Relaxed structures: R3m MoS2(0001) on Cmcm CaPtO3(010)

8 cells of MoS2(0001) on 3 of CaPtO3(010), with [1-210] along [100]; the film is strained by +0.2% and −1.1% in the plane and +0.6% along its normal. The learned potential PET-MAD placed the film on the substrate, for up to three pairs of terminations. DFT then relaxed up to 6 Å on each side of the interface, with the rest of the substrate held and the rest of the film rigid, and the same atoms of each slab alone.

The strained slab of R3m MoS2(0001) alone (32 Mo and 64 S atoms), relaxed in r2SCAN+rVV10:
96
Lattice="3.142 0 0 0 22.0707 0 0 0 35.84" pbc="T T F"
S 1.304 0.013 7.085
S 2.875 2.771 7.085
S 1.304 5.531 7.085
S 2.875 8.29 7.085
S 1.304 11.049 7.086
S 2.875 13.808 7.085
S 1.304 16.567 7.085
S 2.875 19.326 7.086
Mo 2.874 0.935 8.643
Mo 1.303 3.694 8.643
Mo 2.874 6.453 8.643
Mo 1.303 9.212 8.643
Mo 2.874 11.971 8.643
Mo 1.303 14.73 8.643
Mo 2.874 17.489 8.643
Mo 1.303 20.247 8.643
S 1.302 0.013 10.2
S 2.874 2.772 10.2
S 1.303 5.531 10.2
S 2.874 8.29 10.2
S 1.303 11.049 10.2
S 2.874 13.808 10.2
S 1.303 16.566 10.2
S 2.874 19.325 10.2
S 1.305 1.848 13.245
S 2.876 4.607 13.245
S 1.305 7.366 13.245
S 2.876 10.125 13.245
S 1.305 12.884 13.245
S 2.876 15.642 13.245
S 1.305 18.401 13.245
S 2.876 21.16 13.245
Mo 1.306 0.014 14.804
Mo 2.877 2.773 14.804
Mo 1.306 5.532 14.804
Mo 2.877 8.291 14.804
Mo 1.306 11.05 14.804
Mo 2.877 13.809 14.804
Mo 1.306 16.567 14.804
Mo 2.877 19.326 14.804
S 1.306 1.849 16.361
S 2.877 4.608 16.361
S 1.306 7.367 16.361
S 2.877 10.126 16.361
S 1.306 12.885 16.361
S 2.877 15.643 16.361
S 1.306 18.402 16.361
S 2.877 21.161 16.361
S 2.876 0.929 19.486
S 1.305 3.687 19.486
S 2.876 6.446 19.486
S 1.305 9.205 19.486
S 2.876 11.964 19.486
S 1.305 14.723 19.486
S 2.876 17.482 19.486
S 1.305 20.24 19.486
Mo 1.306 1.853 21.045
Mo 2.877 4.612 21.045
Mo 1.306 7.371 21.045
Mo 2.877 10.13 21.045
Mo 1.306 12.889 21.045
Mo 2.877 15.648 21.045
Mo 1.306 18.407 21.045
Mo 2.877 21.165 21.045
S 2.877 0.93 22.603
S 1.306 3.689 22.603
S 2.877 6.447 22.603
S 1.306 9.206 22.603
S 2.877 11.965 22.603
S 1.306 14.724 22.603
S 2.877 17.483 22.603
S 1.306 20.242 22.603
S 1.301 0.001 25.64
S 2.872 2.76 25.64
S 1.301 5.519 25.64
S 2.872 8.278 25.64
S 1.301 11.037 25.64
S 2.872 13.795 25.64
S 1.301 16.554 25.64
S 2.872 19.313 25.64
Mo 2.872 0.924 27.197
Mo 1.301 3.683 27.197
Mo 2.872 6.441 27.197
Mo 1.301 9.2 27.197
Mo 2.872 11.959 27.197
Mo 1.301 14.718 27.197
Mo 2.872 17.477 27.197
Mo 1.301 20.236 27.197
S 1.302 0.001 28.755
S 2.873 2.76 28.755
S 1.302 5.519 28.755
S 2.873 8.278 28.755
S 1.302 11.037 28.755
S 2.873 13.796 28.755
S 1.302 16.554 28.755
S 2.873 19.313 28.755

The interface (30 Ca, 32 Mo, 90 O, 30 Pt and 64 S atoms), relaxed in r2SCAN+rVV10:
246
Lattice="3.142 0 0 0 22.0707 0 0 0 61.44" pbc="T T F"
Ca 0.004 5.521 6.79
Ca 0.004 12.878 6.79
Ca 0.004 20.235 6.79
O 1.571 4.031 7.417
O 1.572 7.006 7.415
O 1.571 11.388 7.417
O 1.572 14.363 7.415
O 1.571 18.745 7.417
O 1.572 21.72 7.415
O 3.133 1.842 7.846
O 3.133 9.198 7.846
O 3.133 16.555 7.846
Pt 0.001 0.095 8.685
Pt 0.001 3.587 8.687
Pt 0.001 7.452 8.685
Pt 0.001 10.944 8.687
Pt 0.001 14.809 8.685
Pt 0.001 18.301 8.687
O 0.001 5.519 9.437
O 0.001 12.876 9.437
O 0.001 20.233 9.437
O 1.571 0.392 9.937
O 1.571 3.287 9.938
O 1.571 7.749 9.937
O 1.571 10.644 9.938
O 1.571 15.105 9.937
O 1.571 18.001 9.938
Ca 1.573 5.517 11.105
Ca 1.573 12.874 11.105
Ca 1.573 20.231 11.105
Ca 0 1.839 11.179
Ca 0 9.196 11.179
Ca 0 16.553 11.179
O 0 4.026 12.332
O 0 7.009 12.332
O 0 11.383 12.332
O 0 14.366 12.332
O 0 18.74 12.332
O 0 21.723 12.332
O 1.571 1.839 12.785
O 1.571 9.196 12.785
O 1.571 16.553 12.785
Pt 1.571 0 13.603
Pt 1.571 3.679 13.603
Pt 1.571 7.357 13.603
Pt 1.571 11.035 13.603
Pt 1.571 14.714 13.603
Pt 1.571 18.392 13.603
O 1.571 5.518 14.42
O 1.571 12.875 14.42
O 1.571 20.232 14.42
O 0 0.348 14.873
O 0 3.331 14.873
O 0 7.704 14.873
O 0 10.688 14.873
O 0 15.061 14.873
O 0 18.045 14.873
Ca 1.571 1.839 16.053
Ca 0 5.518 16.076
Ca 1.571 9.196 16.053
Ca 0 12.875 16.076
Ca 1.571 16.553 16.053
Ca 0 20.232 16.076
O 1.571 4.026 17.256
O 1.571 7.009 17.256
O 1.571 11.383 17.256
O 1.571 14.366 17.256
O 1.571 18.74 17.256
O 1.571 21.723 17.256
O 0 1.839 17.709
O 0 9.196 17.709
O 0 16.553 17.709
Pt 0 0 18.527
Pt 0 3.679 18.527
Pt 0 7.357 18.527
Pt 0 11.035 18.527
Pt 0 14.714 18.527
Pt 0 18.392 18.527
O 0 5.518 19.345
O 0 12.875 19.345
O 0 20.232 19.345
O 1.571 0.348 19.798
O 1.571 3.331 19.798
O 1.571 7.704 19.798
O 1.571 10.688 19.798
O 1.571 15.061 19.798
O 1.571 18.045 19.798
Ca 0 1.839 20.978
Ca 1.571 5.518 21.001
Ca 0 9.196 20.978
Ca 1.571 12.875 21.001
Ca 0 16.553 20.978
Ca 1.571 20.232 21.001
O 0 4.026 22.181
O 0 7.009 22.181
O 0 11.383 22.181
O 0 14.366 22.181
O 0 18.74 22.181
O 0 21.723 22.181
O 1.571 1.839 22.634
O 1.571 9.196 22.634
O 1.571 16.553 22.634
Pt 1.571 0 23.451
Pt 1.571 3.679 23.451
Pt 1.571 7.357 23.451
Pt 1.571 11.035 23.451
Pt 1.571 14.714 23.451
Pt 1.571 18.392 23.451
O 1.571 5.518 24.269
O 1.571 12.875 24.269
O 1.571 20.232 24.269
O 0 0.348 24.722
O 0 3.331 24.722
O 0 7.704 24.722
O 0 10.688 24.722
O 0 15.061 24.722
O 0 18.045 24.722
Ca 0 5.52 25.9
Ca 0 12.858 25.896
Ca 0 20.247 25.896
Ca 1.571 1.845 25.953
Ca 1.571 9.192 25.953
Ca 1.571 16.553 25.956
O 1.571 4.073 27.099
O 1.571 6.968 27.101
O 1.571 11.412 27.115
O 1.57 14.305 27.088
O 1.57 18.8 27.087
O 1.57 21.695 27.112
O 0 1.851 27.601
O 0 9.188 27.601
O 3.142 16.553 27.607
Pt 3.141 14.607 28.349
Pt 3.141 18.499 28.348
Pt 3.141 3.762 28.362
Pt 3.142 7.281 28.365
Pt 3.142 11.092 28.378
Pt 3.141 22.014 28.375
O 3.14 5.521 29.196
O 3.14 12.856 29.2
O 3.14 20.251 29.198
O 1.57 0.389 29.626
O 1.57 3.326 29.609
O 1.571 7.717 29.612
O 1.571 10.648 29.63
O 1.57 15.057 29.594
O 1.57 18.049 29.594
Ca 3.141 16.553 30.277
Ca 3.142 1.861 30.417
Ca 0 9.179 30.436
S 1.574 2.737 32.916
S 0.003 5.532 32.859
S 1.574 8.317 32.913
S 0.003 11.101 32.925
S 1.575 13.846 32.994
S 1.575 19.323 33.005
S 0.004 22.067 32.971
S 0.004 16.586 33.085
Mo 0.003 3.722 34.449
Mo 1.574 6.436 34.433
Mo 1.575 0.937 34.525
Mo 0.003 9.255 34.478
Mo 1.574 11.984 34.51
Mo 0.004 14.72 34.587
Mo 1.575 17.529 34.614
Mo 0.004 20.256 34.557
S 1.574 2.818 36.029
S 0.003 5.545 36.005
S 1.574 8.281 36.009
S 0.004 0.045 36.095
S 0.003 11.044 36.064
S 1.575 13.777 36.124
S 1.575 19.368 36.143
S 0.004 16.569 36.158
S 0.004 1.847 39.163
S 1.575 4.606 39.163
S 0.004 7.365 39.163
S 1.575 10.124 39.163
S 0.004 12.883 39.163
S 1.575 15.641 39.163
S 0.004 18.4 39.163
S 1.575 21.159 39.163
Mo 0.004 0.013 40.722
Mo 1.576 2.772 40.722
Mo 0.004 5.531 40.722
Mo 1.576 8.29 40.722
Mo 0.004 11.049 40.722
Mo 1.576 13.808 40.722
Mo 0.004 16.566 40.722
Mo 1.576 19.325 40.722
S 0.005 1.848 42.28
S 1.576 4.607 42.28
S 0.005 7.366 42.28
S 1.576 10.125 42.28
S 0.005 12.884 42.28
S 1.576 15.643 42.28
S 0.005 18.401 42.28
S 1.576 21.16 42.28
S 1.575 0.928 45.405
S 0.004 3.687 45.405
S 1.575 6.445 45.405
S 0.004 9.204 45.405
S 1.575 11.963 45.405
S 0.004 14.722 45.405
S 1.575 17.481 45.405
S 0.004 20.24 45.405
Mo 0.004 1.853 46.964
Mo 1.576 4.611 46.964
Mo 0.004 7.37 46.964
Mo 1.576 10.129 46.964
Mo 0.004 12.888 46.964
Mo 1.576 15.647 46.964
Mo 0.004 18.406 46.964
Mo 1.576 21.164 46.964
S 1.576 0.929 48.521
S 0.005 3.688 48.521
S 1.576 6.447 48.521
S 0.005 9.205 48.521
S 1.576 11.964 48.521
S 0.005 14.723 48.521
S 1.576 17.482 48.521
S 0.005 20.241 48.521
S 0 0 51.559
S 1.571 2.759 51.559
S 0 5.518 51.559
S 1.571 8.277 51.559
S 0 11.036 51.559
S 1.571 13.795 51.559
S 0 16.553 51.559
S 1.571 19.312 51.559
Mo 1.571 0.923 53.116
Mo 0 3.682 53.116
Mo 1.571 6.441 53.116
Mo 0 9.199 53.116
Mo 1.571 11.958 53.116
Mo 0 14.717 53.116
Mo 1.571 17.476 53.116
Mo 0 20.235 53.116
S 0.001 0.001 54.673
S 1.572 2.759 54.673
S 0.001 5.518 54.673
S 1.572 8.277 54.673
S 0.001 11.036 54.673
S 1.572 13.795 54.673
S 0.001 16.554 54.673
S 1.572 19.312 54.673

The interface (30 Ca, 32 Mo, 90 O, 30 Pt and 64 S atoms), relaxed in r2SCAN+rVV10:
246
Lattice="3.142 0 0 0 22.0707 0 0 0 64.8" pbc="T T F"
O 0.002 3.959 6.846
O 0.002 11.316 6.846
O 0.002 18.673 6.846
Pt 1.571 3.803 7.996
Pt 1.571 11.16 7.996
Pt 1.571 18.517 7.996
O 1.573 5.507 8.948
O 1.573 12.864 8.948
O 1.573 20.221 8.948
O 0.001 3.208 9.272
O 0.001 10.565 9.272
O 0.001 17.922 9.272
Ca 1.569 2.01 10.512
Ca 0.002 5.407 10.48
Ca 1.569 9.367 10.512
Ca 0.002 12.764 10.48
Ca 1.569 16.724 10.512
Ca 0.002 20.121 10.48
O 1.572 7.066 11.592
O 1.572 14.423 11.592
O 1.572 21.78 11.592
O 1.573 4.036 11.704
O 1.573 11.393 11.704
O 1.573 18.75 11.704
O 3.139 1.845 12.111
O 3.139 9.202 12.111
O 3.139 16.559 12.111
Pt 0 0.005 12.906
Pt 0 7.362 12.906
Pt 0 14.719 12.906
Pt 0.001 3.682 12.951
Pt 0.001 11.039 12.951
Pt 0.001 18.396 12.951
O 0 5.518 13.739
O 0 12.875 13.739
O 0 20.232 13.739
O 1.571 0.348 14.192
O 1.571 3.331 14.192
O 1.571 7.704 14.192
O 1.571 10.688 14.192
O 1.571 15.061 14.192
O 1.571 18.045 14.192
Ca 0 1.839 15.372
Ca 1.571 5.518 15.395
Ca 0 9.196 15.372
Ca 1.571 12.875 15.395
Ca 0 16.553 15.372
Ca 1.571 20.232 15.395
O 0 4.026 16.575
O 0 7.009 16.575
O 0 11.383 16.575
O 0 14.366 16.575
O 0 18.74 16.575
O 0 21.723 16.575
O 1.571 1.839 17.028
O 1.571 9.196 17.028
O 1.571 16.553 17.028
Pt 1.571 0 17.846
Pt 1.571 3.679 17.846
Pt 1.571 7.357 17.846
Pt 1.571 11.035 17.846
Pt 1.571 14.714 17.846
Pt 1.571 18.392 17.846
O 1.571 5.518 18.664
O 1.571 12.875 18.664
O 1.571 20.232 18.664
O 0 0.348 19.117
O 0 3.331 19.117
O 0 7.704 19.117
O 0 10.688 19.117
O 0 15.061 19.117
O 0 18.045 19.117
Ca 1.571 1.839 20.296
Ca 0 5.518 20.32
Ca 1.571 9.196 20.296
Ca 0 12.875 20.32
Ca 1.571 16.553 20.296
Ca 0 20.232 20.32
O 1.571 4.026 21.5
O 1.571 7.009 21.5
O 1.571 11.383 21.5
O 1.571 14.366 21.5
O 1.571 18.74 21.5
O 1.571 21.723 21.5
O 0 1.839 21.953
O 0 9.196 21.953
O 0 16.553 21.953
Pt 0 0 22.77
Pt 0 3.679 22.77
Pt 0 7.357 22.77
Pt 0 11.035 22.77
Pt 0 14.714 22.77
Pt 0 18.392 22.77
O 0 5.518 23.588
O 0 12.875 23.588
O 0 20.232 23.588
O 1.571 0.348 24.041
O 1.571 3.331 24.041
O 1.571 7.704 24.041
O 1.571 10.688 24.041
O 1.571 15.061 24.041
O 1.571 18.045 24.041
Ca 0 1.839 25.221
Ca 1.571 5.518 25.244
Ca 0 9.196 25.221
Ca 1.571 12.875 25.244
Ca 0 16.553 25.221
Ca 1.571 20.232 25.244
O 0 4.026 26.424
O 0 7.009 26.424
O 0 11.383 26.424
O 0 14.366 26.424
O 0 18.74 26.424
O 0 21.723 26.424
O 1.571 1.839 26.877
O 1.571 9.196 26.877
O 1.571 16.553 26.877
Pt 1.573 0.002 27.665
Pt 1.571 3.683 27.706
Pt 1.571 7.362 27.663
Pt 1.571 11.041 27.722
Pt 1.57 14.716 27.664
Pt 1.572 18.406 27.707
O 1.569 5.523 28.486
O 1.569 12.883 28.514
O 1.577 20.24 28.504
O 0.003 0.356 28.904
O 3.142 7.713 28.904
O 3.141 15.081 28.898
O 0 3.374 29.017
O 3.142 10.735 29.039
O 0.001 18.105 29.011
Ca 1.582 1.728 30.147
Ca 3.139 5.661 30.097
Ca 3.139 13.096 30.137
Ca 1.566 16.481 30.108
Ca 0.009 20.411 30.136
Ca 1.572 9.06 30.184
O 1.565 6.838 31.276
O 1.565 14.309 31.313
O 1.586 21.602 31.315
O 0.012 1.792 31.641
O 3.137 16.609 31.595
O 0.003 9.038 31.691
Pt 0.016 0.108 32.607
Pt 3.133 7.308 32.588
Pt 3.135 14.937 32.584
O 1.563 15.237 33.721
O 1.59 0.358 33.758
O 1.565 7.42 33.755
S 0.122 0.343 36.296
S 1.699 3.118 36.274
S 0.132 5.899 36.301
S 0.134 16.874 36.319
S 1.701 19.656 36.287
S 1.712 8.672 36.367
S 0.141 11.391 36.396
S 1.714 14.111 36.397
Mo 0.128 2.188 37.834
Mo 1.702 4.948 37.848
Mo 1.696 21.497 37.85
Mo 0.138 7.712 37.897
Mo 1.707 15.98 37.899
Mo 0.131 18.735 37.853
Mo 1.712 10.468 37.955
Mo 0.142 13.217 37.963
S 0.125 0.357 39.403
S 1.7 3.105 39.394
S 0.133 5.849 39.417
S 0.135 16.926 39.438
S 1.701 19.666 39.405
S 1.71 8.605 39.475
S 0.141 11.384 39.517
S 1.712 14.172 39.5
S 1.706 1.294 42.53
S 0.135 4.053 42.53
S 1.706 6.812 42.53
S 0.135 9.571 42.53
S 1.706 12.33 42.53
S 0.135 15.088 42.53
S 1.706 17.847 42.53
S 0.135 20.606 42.53
Mo 0.136 0.369 44.089
Mo 1.707 3.128 44.089
Mo 0.136 5.887 44.089
Mo 1.707 8.646 44.089
Mo 0.136 11.405 44.089
Mo 1.707 14.164 44.089
Mo 0.136 16.922 44.089
Mo 1.707 19.681 44.089
S 1.708 1.293 45.647
S 0.137 4.052 45.647
S 1.708 6.811 45.647
S 0.137 9.57 45.647
S 1.708 12.329 45.647
S 0.137 15.087 45.647
S 1.708 17.846 45.647
S 0.137 20.605 45.647
S 0.135 2.214 48.771
S 1.706 4.973 48.771
S 0.135 7.732 48.771
S 1.706 10.491 48.771
S 0.135 13.249 48.771
S 1.706 16.008 48.771
S 0.135 18.767 48.771
S 1.706 21.526 48.771
Mo 1.707 1.289 50.33
Mo 0.136 4.048 50.33
Mo 1.707 6.807 50.33
Mo 0.136 9.566 50.33
Mo 1.707 12.324 50.33
Mo 0.136 15.083 50.33
Mo 1.707 17.842 50.33
Mo 0.136 20.601 50.33
S 0.137 2.213 51.888
S 1.708 4.972 51.888
S 0.137 7.731 51.888
S 1.708 10.489 51.888
S 0.137 13.248 51.888
S 1.708 16.007 51.888
S 0.137 18.766 51.888
S 1.708 21.525 51.888
S 0.131 0.382 54.925
S 1.702 3.141 54.925
S 0.131 5.9 54.925
S 1.702 8.659 54.925
S 0.131 11.418 54.925
S 1.702 14.177 54.925
S 0.131 16.935 54.925
S 1.702 19.694 54.925
Mo 0.131 2.219 56.482
Mo 1.702 4.978 56.482
Mo 0.131 7.736 56.482
Mo 1.702 10.495 56.482
Mo 0.131 13.254 56.482
Mo 1.702 16.013 56.482
Mo 0.131 18.772 56.482
Mo 1.702 21.531 56.482
S 0.132 0.382 58.04
S 1.703 3.141 58.04
S 0.132 5.9 58.04
S 1.703 8.659 58.04
S 0.132 11.418 58.04
S 1.703 14.177 58.04
S 0.132 16.935 58.04
S 1.703 19.694 58.04
